Relaxed structures: I4/mcm TiSb2(112) on Fm-3m VH2(111)

2 cells of TiSb2(112) on 13 of VH2(111), with [1-31] along [3-41]; the film is strained by −2.2% and −3.7% in the plane and +2.9% along its normal. The learned potential PET-MAD placed the film on the substrate, for up to three pairs of terminations. DFT then relaxed up to 6 Å on each side of the interface, with the rest of the substrate held and the rest of the film rigid, and the same atoms of each slab alone.

The interface (104 H, 40 Sb, 20 Ti and 52 V atoms), relaxed in r2SCAN+rVV10:
216
Lattice="-2.9569 10.2432 0 -7.3924 -7.6824 0 0 0 35.84" pbc="T T F"
H -7.392 -5.985 7.123
H -5.914 -3.424 7.123
H -7.392 -0.864 7.123
H -4.435 -0.864 7.123
H -1.478 -0.864 7.123
H -8.871 1.697 7.123
H -5.914 1.697 7.123
H -2.957 1.697 7.123
H -7.392 4.258 7.123
H -4.435 4.258 7.123
H -1.478 4.258 7.123
H -5.914 6.819 7.123
H -2.957 6.819 7.123
V -5.913 -5.13 7.892
V -7.391 -2.569 7.892
V -4.434 -2.569 7.892
V -8.87 -0.009 7.892
V -5.913 -0.008 7.892
V -2.956 -0.008 7.892
V -7.391 2.552 7.892
V -4.434 2.552 7.892
V -1.477 2.552 7.892
V -5.913 5.113 7.892
V -2.956 5.113 7.892
V -4.434 7.674 7.892
V -2.956 10.235 7.892
H -7.394 -4.276 8.418
H -4.437 -4.276 8.418
H -8.872 -1.716 8.418
H -5.915 -1.716 8.418
H -2.958 -1.716 8.418
H -7.394 0.845 8.418
H -4.437 0.845 8.418
H -1.48 0.845 8.418
H -8.872 3.406 8.418
H -5.915 3.406 8.418
H -2.958 3.406 8.418
H -4.437 5.967 8.418
H -2.958 8.527 8.418
H -5.916 -5.124 9.632
H -7.394 -2.563 9.632
H -4.437 -2.563 9.632
H -8.873 -0.002 9.632
H -5.916 -0.002 9.632
H -2.959 -0.002 9.632
H -0.002 -0.002 9.632
H -7.394 2.558 9.632
H -4.437 2.558 9.632
H -1.48 2.558 9.632
H -5.916 5.119 9.632
H -2.959 5.119 9.632
H -4.437 7.68 9.632
V -7.395 -4.269 10.24
V -4.438 -4.269 10.24
V -8.873 -1.708 10.24
V -5.916 -1.708 10.24
V -2.959 -1.708 10.24
V -7.395 0.852 10.24
V -4.438 0.853 10.24
V -1.481 0.853 10.24
V -8.873 3.413 10.24
V -5.916 3.413 10.24
V -2.959 3.413 10.24
V -4.438 5.974 10.24
V -2.959 8.535 10.24
H -7.395 -5.978 10.831
H -5.916 -3.417 10.831
H -7.395 -0.856 10.831
H -4.438 -0.856 10.831
H -1.481 -0.856 10.831
H -8.873 1.705 10.831
H -5.916 1.705 10.831
H -2.96 1.705 10.831
H -7.395 4.265 10.831
H -4.438 4.265 10.831
H -1.481 4.265 10.831
H -5.916 6.826 10.831
H -2.96 6.826 10.831
H -2.95 -1.714 12.046
H -7.388 0.828 12.043
H -4.423 0.835 12.037
H -8.857 3.422 12.04
H -5.933 3.429 12.043
H -2.946 3.404 12.043
H -4.456 5.978 12.049
H -2.945 8.522 12.047
H -7.37 -4.281 12.059
H -4.446 -4.251 12.05
H -8.867 -1.741 12.051
H -5.906 -1.728 12.063
H -1.441 0.831 12.053
V -1.466 -0.88 12.648
V -8.851 1.713 12.631
V -5.913 1.706 12.603
V -2.926 1.684 12.626
V -4.442 4.267 12.637
V -2.97 6.813 12.634
V -7.359 -5.985 12.667
V -5.911 -3.418 12.687
V -7.385 -0.88 12.675
V -4.423 -0.874 12.653
V -1.464 4.223 12.673
V -7.407 4.298 12.657
V -5.93 6.843 12.659
H -4.424 2.546 13.128
H -8.876 -0.006 13.156
H -5.896 0.004 13.21
H -2.934 -0.021 13.216
H -10.327 2.541 13.23
H -7.383 2.583 13.231
H -5.926 5.145 13.235
H -2.953 5.102 13.212
H -5.914 -5.109 13.298
H -7.376 -2.606 13.336
H -4.452 -2.556 13.322
H -1.452 2.518 13.276
H -4.436 7.668 13.267
H -4.417 -0.841 14.426
H -8.736 1.646 14.417
H -2.953 1.649 14.411
H -5.882 1.771 14.365
H -4.467 4.354 14.419
H -7.369 -6.044 14.489
H -5.948 -3.387 14.537
H -8.836 -1.831 14.473
H -7.192 -0.938 14.527
H -1.405 -0.882 14.453
H -1.454 4.101 14.509
H -7.387 4.297 14.476
H -3.003 6.796 14.451
H -5.931 6.948 14.485
V -8.748 -0.134 14.893
V -4.383 2.634 14.866
V -2.916 -0.041 15.005
V -5.838 0.094 15.001
V -10.206 2.459 15.02
V -2.965 5.067 14.982
V -5.925 5.225 15.034
V -5.928 -5.151 15.075
V -1.532 2.411 15.124
V -7.327 2.579 15.06
V -4.397 7.703 15.095
V -7.432 -2.614 15.216
V -4.466 -2.46 15.164
H -2.785 8.415 15.443
H -4.447 -4.205 15.515
H -1.347 0.706 15.53
H -4.324 0.903 15.466
H -5.816 3.547 15.533
H -7.386 0.824 15.637
H -2.948 3.373 15.764
H -4.441 5.99 15.801
H -7.538 -4.471 15.915
H -2.965 -1.68 15.906
H -8.815 3.329 15.889
H -5.768 -1.356 15.999
Sb -5.741 1.867 17.24
Sb -1.808 5.996 17.2
Sb -5.975 -3.171 17.65
Sb -3.478 9.062 17.596
Ti -4.847 -0.661 17.671
Sb -2.449 0.86 17.651
Ti -8.369 2.58 17.743
Ti -1.129 3.369 17.699
Sb -6.97 5.007 17.691
Ti -4.608 6.448 17.7
Sb -3.903 3.824 18.514
Sb -7.589 -0.011 18.69
Sb -6.986 -6.006 19.449
Sb -3.23 -2.182 19.455
Sb -8.439 -2.941 20.326
Ti -5.943 -1.641 20.295
Sb -4.74 0.879 20.324
Ti -9.279 1.571 20.32
Ti -2.289 2.235 20.277
Sb -6.787 2.862 20.335
Ti -5.531 5.4 20.296
Sb -3.078 6.724 20.301
Sb -5.291 -4.305 21.016
Sb -1.615 -0.44 21.033
Sb -7.585 -0.012 22.101
Sb -3.884 3.838 22.076
Ti -6.908 -2.671 22.823
Sb -4.429 -1.356 22.819
Ti -3.212 1.17 22.823
Sb -0.733 2.486 22.819
Sb -9.057 3.09 22.823
Ti -6.579 4.405 22.823
Sb -5.361 6.931 22.823
Ti -2.883 8.247 22.823
Sb -5.904 1.74 23.58
Sb -2.208 5.581 23.58
Sb -5.251 -4.239 24.617
Sb -1.555 -0.398 24.617
Sb -6.737 -1.159 25.328
Sb -8.771 0.791 25.337
Sb -3.041 2.682 25.328
Sb -5.075 4.633 25.337
Ti -7.957 -3.664 25.368
Ti -4.26 0.178 25.368
Ti -7.533 3.322 25.368
Ti -3.837 7.163 25.368
Sb -7.267 -6.333 26.11
Sb -3.571 -2.492 26.11
Sb -5.839 1.806 27.297
Sb -2.143 5.647 27.297
Ti -5.252 -1.007 27.743
Ti -8.673 2.294 27.746
Ti -1.556 2.834 27.743
Ti -4.977 6.135 27.746
Sb -6.565 -3.531 28.142
Sb -2.869 0.31 28.142
Sb -7.443 4.727 28.142
Sb -3.746 8.568 28.142
Sb -7.65 -0.07 28.727
Sb -3.954 3.771 28.727

The strained slab of I4/mcm TiSb2(112) alone (40 Sb and 20 Ti atoms), relaxed in r2SCAN+rVV10:
60
Lattice="-2.9569 10.2432 0 -7.3924 -7.6824 0 0 0 25.6" pbc="T T F"
Sb -5.772 1.763 6.896
Sb -2.075 5.605 6.896
Sb -5.985 -3.044 7.505
Sb -2.288 0.797 7.504
Sb -6.869 5.208 7.503
Sb -3.173 9.049 7.503
Ti -4.758 -0.632 7.861
Ti -8.203 2.683 7.864
Ti -1.062 3.209 7.861
Ti -4.507 6.525 7.864
Sb -7.586 -0.121 8.293
Sb -3.889 3.721 8.292
Sb -6.886 -6.052 9.525
Sb -3.189 -2.21 9.525
Sb -8.37 -2.96 10.298
Ti -5.915 -1.658 10.26
Sb -4.674 0.881 10.298
Ti -9.178 1.491 10.265
Ti -2.219 2.183 10.26
Sb -6.689 2.83 10.301
Ti -5.481 5.332 10.265
Sb -2.993 6.671 10.301
Sb -5.226 -4.331 11.032
Sb -1.53 -0.49 11.032
Sb -7.505 -0.04 12.055
Sb -3.809 3.802 12.055
Sb -8.056 -5.24 12.796
Ti -6.84 -2.715 12.8
Sb -4.36 -1.399 12.796
Ti -3.144 1.126 12.8
Sb -8.988 3.046 12.8
Ti -6.51 4.362 12.8
Sb -5.292 6.888 12.8
Ti -2.814 8.203 12.8
Sb -5.836 1.697 13.557
Sb -2.14 5.538 13.557
Sb -5.182 -4.282 14.594
Sb -1.486 -0.441 14.594
Ti -7.888 -3.707 15.345
Sb -6.669 -1.203 15.305
Ti -4.192 0.134 15.345
Sb -8.702 0.748 15.314
Sb -2.973 2.639 15.305
Ti -7.464 3.279 15.345
Sb -5.006 4.589 15.314
Ti -3.768 7.12 15.345
Sb -7.198 -6.376 16.087
Sb -3.502 -2.535 16.087
Sb -5.77 1.763 17.274
Sb -2.074 5.604 17.274
Ti -5.183 -1.051 17.72
Ti -8.605 2.251 17.723
Ti -1.487 2.791 17.72
Ti -4.908 6.092 17.723
Sb -6.497 -3.575 18.12
Sb -2.8 0.267 18.12
Sb -7.374 4.684 18.119
Sb -3.678 8.525 18.119
Sb -7.581 -0.113 18.705
Sb -3.885 3.728 18.705

The interface (104 H, 40 Sb, 20 Ti and 52 V atoms), relaxed in r2SCAN+rVV10:
216
Lattice="-2.9569 10.2432 0 -7.3924 -7.6824 0 0 0 35.84" pbc="T T F"
H -7.392 -5.985 6.536
H -5.914 -3.424 6.536
H -7.392 -0.864 6.536
H -4.435 -0.864 6.536
H -1.478 -0.864 6.536
H -8.871 1.697 6.536
H -5.914 1.697 6.536
H -2.957 1.697 6.536
H -7.392 4.258 6.536
H -4.435 4.258 6.536
H -1.478 4.258 6.536
H -5.914 6.819 6.536
H -2.957 6.819 6.536
V -5.913 -5.13 7.304
V -7.391 -2.569 7.304
V -4.434 -2.569 7.304
V -8.87 -0.009 7.304
V -5.913 -0.008 7.304
V -2.956 -0.008 7.304
V -7.391 2.552 7.304
V -4.434 2.552 7.304
V -1.477 2.552 7.304
V -5.913 5.113 7.304
V -2.956 5.113 7.304
V -4.434 7.674 7.304
V -2.956 10.235 7.304
H -7.394 -4.276 7.83
H -4.437 -4.276 7.83
H -8.872 -1.716 7.83
H -5.915 -1.716 7.83
H -2.958 -1.716 7.83
H -7.394 0.845 7.83
H -4.437 0.845 7.83
H -1.48 0.845 7.83
H -8.872 3.406 7.83
H -5.915 3.406 7.83
H -2.958 3.406 7.83
H -4.437 5.967 7.83
H -2.958 8.527 7.83
H -5.916 -5.124 9.044
H -7.394 -2.563 9.044
H -4.437 -2.563 9.044
H -8.873 -0.002 9.044
H -5.916 -0.002 9.044
H -2.959 -0.002 9.044
H -0.002 -0.002 9.044
H -7.394 2.558 9.044
H -4.437 2.558 9.044
H -1.48 2.558 9.044
H -5.916 5.119 9.044
H -2.959 5.119 9.044
H -4.437 7.68 9.044
V -7.395 -4.269 9.652
V -4.438 -4.269 9.652
V -8.873 -1.708 9.652
V -5.916 -1.708 9.652
V -2.959 -1.708 9.652
V -7.395 0.852 9.652
V -4.438 0.853 9.652
V -1.481 0.853 9.652
V -8.873 3.413 9.652
V -5.916 3.413 9.652
V -2.959 3.413 9.652
V -4.438 5.974 9.652
V -2.959 8.535 9.652
H -7.395 -5.978 10.243
H -5.916 -3.417 10.243
H -7.395 -0.856 10.243
H -4.438 -0.856 10.243
H -1.481 -0.856 10.243
H -8.873 1.705 10.243
H -5.916 1.705 10.243
H -2.96 1.705 10.243
H -7.395 4.265 10.243
H -4.438 4.265 10.243
H -1.481 4.265 10.243
H -5.916 6.826 10.243
H -2.96 6.826 10.243
H -7.39 -4.262 11.456
H -4.431 -4.276 11.453
H -8.879 -1.699 11.471
H -5.916 -1.691 11.461
H -2.952 -1.717 11.456
H -7.397 0.842 11.459
H -1.489 0.83 11.452
H -4.433 0.852 11.457
H -8.875 3.38 11.451
H -5.905 3.399 11.462
H -2.944 3.422 11.465
H -4.425 5.966 11.465
H -2.961 8.511 11.463
V -7.398 -5.993 12.027
V -5.907 -3.402 12.044
V -4.418 -0.854 12.047
V -2.954 1.702 12.047
V -7.4 4.243 12.029
V -5.909 6.826 12.044
V -7.405 -0.854 12.077
V -1.481 -0.876 12.064
V -8.88 1.675 12.066
V -5.916 1.692 12.067
V -4.431 4.258 12.074
V -1.459 4.286 12.079
V -2.96 6.822 12.091
H -5.92 -5.122 12.569
H -4.432 -2.557 12.634
H -5.912 -0.007 12.626
H -2.95 -0.007 12.639
H -1.466 2.564 12.594
H -5.926 5.109 12.611
H -2.964 10.223 12.617
H -7.368 -2.553 12.681
H -8.89 -0.022 12.722
H -7.407 2.545 12.658
H -4.423 2.555 12.664
H -2.951 5.123 12.715
H -4.433 7.653 12.704
H -7.382 -6.011 13.797
H -5.849 -3.416 13.847
H -7.409 4.15 13.805
H -1.522 -0.939 13.868
H -7.4 -0.805 13.898
H -4.477 -0.811 13.854
H -2.933 1.617 13.866
H -8.907 1.656 13.883
H -5.882 1.8 13.874
H -4.468 4.285 13.862
H -1.367 4.334 13.904
H -5.939 6.796 13.873
H -2.979 6.805 13.92
H -2.906 3.427 14.029
V -5.876 -5.183 14.351
V -2.977 -0.06 14.388
V -0.06 -0.025 14.373
V -5.934 0.111 14.368
V -1.449 2.534 14.36
V -6.008 5.047 14.416
V -7.274 -2.512 14.477
V -4.41 -2.499 14.461
V -8.887 -0.021 14.521
V -7.437 2.474 14.467
V -4.354 2.552 14.46
V -4.486 7.637 14.539
V -2.91 5.112 14.55
H -7.321 -4.284 14.945
H -4.43 -4.218 15.002
H -5.874 -1.536 15.017
H -8.961 3.316 14.966
H -1.498 0.804 15.098
H -4.604 5.843 15.144
H -3.026 8.593 15.132
H -8.736 -1.72 15.227
H -4.436 0.847 15.19
H -5.766 3.374 15.203
H -2.966 -1.703 15.297
H -7.409 0.842 15.32
Sb -2.599 3.193 16.611
Ti -7.169 -4.672 16.738
Sb -7.634 4.238 16.684
Ti -4.842 4.598 16.68
Sb -3.194 6.845 16.933
Sb -5.427 -2.487 17.041
Sb -0.244 0.763 18.245
Sb -5.41 2.178 18.275
Sb -2.361 -1.812 19.037
Sb -7.511 -0.568 19.023
Sb -8.129 -3.328 19.121
Ti -4.74 -0.485 19.056
Sb -5.91 5.685 19.121
Ti -2.47 8.47 19.143
Ti -5.74 -4.824 19.15
Ti -3.515 4.194 19.159
Sb -2.716 1.472 19.705
Sb -7.859 2.748 19.781
Sb -5.252 -2.604 20.877
Sb -3.029 6.346 20.913
Sb -7.206 -5.455 21.629
Ti -3.296 -0.68 21.644
Sb -0.508 -0.507 21.625
Sb -5.684 0.768 21.594
Sb -4.988 3.506 21.614
Ti -2.189 3.694 21.635
Ti -7.357 4.993 21.636
Ti -8.466 0.59 21.666
Sb -7.611 -2.043 22.384
Sb -5.395 6.928 22.392
Sb -2.788 1.513 23.42
Sb -7.963 2.794 23.42
Ti -8.197 -4.219 24.169
Sb -5.41 -4.038 24.162
Sb -4.708 -1.308 24.204
Ti -1.925 -1.133 24.153
Ti -7.1 0.147 24.153
Ti -5.979 4.744 24.169
Sb -3.192 4.925 24.162
Sb -2.49 7.655 24.204
Sb -7.375 -6.881 24.868
Sb -5.157 2.082 24.868
Sb -7.715 -2.001 26.144
Sb -5.497 6.961 26.144
Ti -6.854 -4.713 26.629
Sb -2.266 2.792 26.604
Sb -7.44 4.073 26.604
Ti -4.636 4.25 26.629
Ti -5.678 -0.049 26.703
Sb -2.877 0.036 26.737
Sb -8.052 1.316 26.737
Ti -3.46 8.914 26.703
Sb -5.037 -2.646 27.629
Sb -2.819 6.316 27.629
Sb -7.145 -7.106 28.634
Sb -4.927 1.857 28.634
Ti -5.566 -4.994 28.952
Ti -3.349 3.968 28.952
Sb -8.113 -4.365 29.361
Sb -5.895 4.598 29.361

The strained slab of I4/mcm TiSb2(112) alone (40 Sb and 20 Ti atoms), relaxed in r2SCAN+rVV10:
60
Lattice="-2.9569 10.2432 0 -7.3924 -7.6824 0 0 0 26.88" pbc="T T F"
Sb -2.26 3.74 6.957
Sb -7.435 5.02 6.957
Ti -6.993 -4.523 7.365
Ti -4.775 4.439 7.365
Sb -5.38 -2.432 7.678
Sb -3.162 6.531 7.678
Sb -7.494 -6.885 8.727
Sb -5.277 2.078 8.727
Sb -2.243 -1.887 9.598
Sb -7.418 -0.606 9.598
Ti -4.621 -0.55 9.633
Ti -9.795 0.73 9.633
Ti -5.67 -4.796 9.702
Sb -8.05 -3.352 9.742
Ti -3.452 4.166 9.702
Sb -5.832 5.61 9.742
Sb -2.62 1.434 10.185
Sb -7.795 2.714 10.185
Sb -5.188 -2.652 11.473
Sb -2.97 6.31 11.473
Sb -7.145 -5.5 12.17
Ti -3.213 -0.708 12.181
Ti -8.388 0.573 12.181
Sb -5.607 0.731 12.159
Sb -4.927 3.463 12.17
Ti -2.128 3.656 12.197
Ti -7.303 4.936 12.197
Sb -3.389 9.694 12.159
Sb -7.56 -2.072 12.947
Sb -5.343 6.891 12.947
Sb -2.723 1.475 13.975
Sb -7.898 2.755 13.975
Ti -8.132 -4.258 14.724
Sb -5.344 -4.076 14.717
Ti -1.86 -1.172 14.707
Ti -7.035 0.109 14.707
Ti -5.914 4.705 14.724
Sb -3.127 4.886 14.717
Sb -4.643 -1.346 14.759
Sb -2.425 7.616 14.759
Sb -7.309 -6.919 15.422
Sb -5.092 2.043 15.422
Sb -7.65 -2.04 16.699
Sb -5.432 6.923 16.699
Ti -6.789 -4.752 17.183
Sb -2.2 2.754 17.159
Sb -7.375 4.034 17.159
Ti -4.571 4.211 17.183
Ti -5.612 -0.088 17.258
Sb -2.812 -0.003 17.292
Sb -7.987 1.277 17.292
Ti -3.395 8.875 17.258
Sb -4.972 -2.685 18.184
Sb -2.754 6.278 18.184
Sb -7.08 -7.144 19.189
Sb -4.862 1.819 19.189
Ti -5.501 -5.033 19.506
Ti -3.283 3.93 19.506
Sb -8.047 -4.404 19.915
Sb -5.83 4.559 19.915

The interface (104 H, 40 Sb, 20 Ti and 52 V atoms), relaxed in r2SCAN+rVV10:
216
Lattice="-2.9569 10.2432 0 -7.3924 -7.6824 0 0 0 35.84" pbc="T T F"
H -7.392 -5.985 6.932
H -5.914 -3.424 6.932
H -7.392 -0.864 6.932
H -4.435 -0.864 6.932
H -1.478 -0.864 6.932
H -8.871 1.697 6.932
H -5.914 1.697 6.932
H -2.957 1.697 6.932
H -7.392 4.258 6.932
H -4.435 4.258 6.932
H -1.478 4.258 6.932
H -5.914 6.819 6.932
H -2.957 6.819 6.932
V -5.913 -5.13 7.7
V -7.391 -2.569 7.7
V -4.434 -2.569 7.7
V -8.87 -0.009 7.7
V -5.913 -0.008 7.7
V -2.956 -0.008 7.7
V -7.391 2.552 7.7
V -4.434 2.552 7.7
V -1.477 2.552 7.7
V -5.913 5.113 7.7
V -2.956 5.113 7.7
V -4.434 7.674 7.7
V -2.956 10.235 7.7
H -7.394 -4.276 8.226
H -4.437 -4.276 8.226
H -8.872 -1.716 8.226
H -5.915 -1.716 8.226
H -2.958 -1.716 8.226
H -7.394 0.845 8.226
H -4.437 0.845 8.226
H -1.48 0.845 8.226
H -8.872 3.406 8.226
H -5.915 3.406 8.226
H -2.958 3.406 8.226
H -4.437 5.967 8.226
H -2.958 8.527 8.226
H -5.916 -5.124 9.44
H -7.394 -2.563 9.44
H -4.437 -2.563 9.44
H -8.873 -0.002 9.44
H -5.916 -0.002 9.44
H -2.959 -0.002 9.44
H -0.002 -0.002 9.44
H -7.394 2.558 9.44
H -4.437 2.558 9.44
H -1.48 2.558 9.44
H -5.916 5.119 9.44
H -2.959 5.119 9.44
H -4.437 7.68 9.44
V -7.395 -4.269 10.048
V -4.438 -4.269 10.048
V -8.873 -1.708 10.048
V -5.916 -1.708 10.048
V -2.959 -1.708 10.048
V -7.395 0.852 10.048
V -4.438 0.853 10.048
V -1.481 0.853 10.048
V -8.873 3.413 10.048
V -5.916 3.413 10.048
V -2.959 3.413 10.048
V -4.438 5.974 10.048
V -2.959 8.535 10.048
H -7.395 -5.978 10.64
H -5.916 -3.417 10.64
H -7.395 -0.856 10.64
H -4.438 -0.856 10.64
H -1.481 -0.856 10.64
H -8.873 1.705 10.64
H -5.916 1.705 10.64
H -2.96 1.705 10.64
H -7.395 4.265 10.64
H -4.438 4.265 10.64
H -1.481 4.265 10.64
H -5.916 6.826 10.64
H -2.96 6.826 10.64
H -2.974 3.402 11.849
H -7.393 -4.286 11.851
H -4.424 -4.282 11.869
H -8.87 -1.715 11.854
H -5.919 -1.711 11.853
H -2.947 -1.718 11.853
H -4.441 0.848 11.852
H -1.478 0.845 11.856
H -7.395 0.861 11.856
H -8.858 3.403 11.859
H -5.919 3.408 11.865
H -4.436 5.968 11.863
H -2.949 8.528 11.862
V -5.914 -3.426 12.439
V -4.434 -0.864 12.437
V -7.399 -0.843 12.448
V -2.962 1.693 12.443
V -1.486 4.252 12.433
V -7.387 -5.992 12.454
V -1.465 -0.856 12.454
V -8.869 1.701 12.472
V -5.914 1.706 12.457
V -7.384 4.255 12.493
V -4.45 4.259 12.466
V -5.904 6.824 12.491
V -2.945 6.815 12.462
H -5.912 -5.127 13.015
H -7.398 -2.563 12.985
H -4.441 -2.57 13.033
H -5.913 -0.004 12.999
H -2.953 -0.002 13.046
H -1.49 2.539 13.03
H -2.961 5.109 13.003
H -4.427 7.68 13.024
H -8.874 0.007 13.084
H -10.34 2.542 13.081
H -7.39 2.556 13.079
H -4.431 2.552 13.056
H -5.908 5.115 13.116
H -5.926 -3.412 14.247
H -4.442 -0.859 14.239
H -2.975 1.664 14.223
H -1.495 4.259 14.242
H -7.398 -6.018 14.266
H -7.446 -0.859 14.257
H -1.453 -0.864 14.271
H -8.825 1.703 14.278
H -5.919 1.718 14.266
H -7.349 4.292 14.316
H -4.453 4.271 14.304
H -5.952 6.77 14.299
H -2.968 6.884 14.257
V -5.946 -0.005 14.736
V -2.954 5.177 14.739
V -5.924 -5.126 14.752
V -7.415 -2.577 14.798
V -4.444 -2.553 14.78
V -2.958 -0.068 14.831
V -4.442 2.542 14.836
V -1.504 2.546 14.812
V -7.372 2.585 14.841
V -4.497 7.666 14.765
V -8.888 0.027 14.886
V -10.282 2.514 14.892
V -5.887 5.121 15.007
H -5.914 -1.679 15.434
H -4.512 0.769 15.438
H -1.391 0.804 15.437
H -2.94 3.516 15.437
H -7.415 -4.295 15.467
H -8.903 -1.693 15.534
H -7.347 0.849 15.531
H -3.053 8.462 15.485
H -4.487 -4.257 15.563
H -2.988 -1.739 15.602
H -8.857 3.487 15.56
H -4.381 6.011 15.572
H -5.896 3.37 15.666
Sb -3.002 1.592 17.013
Sb -7.059 -2.632 17.375
Sb -9.355 1.617 17.519
Sb -5.695 5.396 17.834
Sb -6.061 0.432 18.52
Sb -4.03 -1.574 18.629
Sb -7.673 -5.387 18.739
Ti -1.639 -0.202 18.667
Ti -4.787 2.872 18.708
Sb -2.391 4.366 18.719
Ti -5.26 -4.062 18.797
Ti -8.549 -0.833 18.769
Sb -7.568 3.446 19.143
Sb -3.901 7.356 19.173
Sb -3.209 1.348 20.495
Sb -6.892 -2.457 20.574
Sb -3.717 -3.816 21.221
Ti -2.497 -1.309 21.234
Sb -0.038 0.034 21.174
Sb -8.372 0.646 21.227
Ti -5.918 1.947 21.215
Sb -4.665 4.459 21.205
Ti -6.19 -5.147 21.286
Ti -2.216 5.808 21.267
Sb -5.188 -0.703 21.993
Sb -1.513 3.116 21.988
Sb -7.505 3.556 23.009
Sb -3.809 7.397 23.009
Ti -7.248 -6.128 23.759
Sb -6.03 -3.602 23.759
Ti -3.552 -2.286 23.759
Sb -8.055 -1.646 23.756
Sb -2.334 0.239 23.759
Ti -6.838 0.88 23.76
Sb -4.358 2.196 23.756
Ti -3.142 4.721 23.76
Sb -9.526 1.454 24.517
Sb -5.83 5.295 24.517
Sb -5.17 -0.676 25.554
Sb -1.473 3.165 25.554
Sb -5.735 -5.902 26.276
Ti -4.498 -3.37 26.325
Sb -2.039 -2.061 26.276
Ti -7.888 -0.105 26.326
Ti -0.802 0.471 26.325
Sb -6.668 2.4 26.267
Ti -4.191 3.736 26.326
Sb -2.972 6.241 26.267
Sb -7.18 -2.765 27.038
Sb -3.484 1.076 27.038
Sb -9.723 1.245 28.23
Sb -6.027 5.086 28.23
Ti -5.611 -4.364 28.649
Ti -8.844 -1.265 28.648
Ti -1.915 -0.522 28.649
Ti -5.148 2.576 28.648
Sb -4.35 -1.962 29.091
Sb -6.5 0.089 29.094
Sb -0.654 1.879 29.091
Sb -2.804 3.93 29.094

The strained slab of I4/mcm TiSb2(112) alone (40 Sb and 20 Ti atoms), relaxed in r2SCAN+rVV10:
60
Lattice="-2.9569 10.2432 0 -7.3924 -7.6824 0 0 0 25.6" pbc="T T F"
Sb -7.271 -2.905 6.72
Sb -3.575 0.937 6.72
Sb -9.528 1.416 7.499
Sb -5.832 5.257 7.499
Sb -7.734 -5.44 8.348
Sb -4.038 -1.599 8.348
Sb -6.101 0.389 8.333
Sb -2.405 4.23 8.333
Ti -5.348 -4.046 8.482
Ti -8.486 -1.027 8.474
Ti -1.652 -0.205 8.482
Ti -4.79 2.814 8.474
Sb -7.609 3.41 8.921
Sb -3.913 7.251 8.921
Sb -6.91 -2.527 10.269
Sb -3.214 1.314 10.269
Ti -6.223 -5.206 10.985
Sb -3.744 -3.869 10.951
Ti -2.527 -1.365 10.985
Sb -0.048 -0.028 10.951
Sb -8.375 0.574 10.95
Ti -5.921 1.889 10.978
Sb -4.678 4.415 10.95
Ti -2.224 5.731 10.978
Sb -5.222 -0.78 11.754
Sb -1.526 3.061 11.754
Sb -7.513 3.506 12.756
Sb -3.817 7.347 12.756
Ti -7.256 -6.178 13.506
Sb -6.038 -3.653 13.506
Ti -3.56 -2.337 13.506
Sb -8.063 -1.696 13.502
Sb -2.342 0.188 13.506
Ti -6.846 0.829 13.506
Sb -4.367 2.145 13.502
Ti -3.15 4.67 13.506
Sb -9.534 1.403 14.263
Sb -5.838 5.245 14.263
Sb -5.178 -0.727 15.301
Sb -1.482 3.114 15.301
Sb -5.743 -5.953 16.023
Sb -2.047 -2.112 16.023
Sb -6.677 2.349 16.014
Sb -2.98 6.19 16.014
Ti -4.506 -3.421 16.072
Ti -7.896 -0.156 16.072
Ti -0.81 0.42 16.072
Ti -4.2 3.685 16.072
Sb -7.188 -2.816 16.785
Sb -3.492 1.025 16.785
Sb -9.731 1.194 17.977
Sb -6.035 5.036 17.977
Ti -5.619 -4.414 18.396
Ti -8.853 -1.316 18.394
Ti -1.923 -0.573 18.396
Ti -5.156 2.525 18.394
Sb -4.359 -2.012 18.838
Sb -6.508 0.038 18.841
Sb -0.662 1.829 18.838
Sb -2.812 3.88 18.841
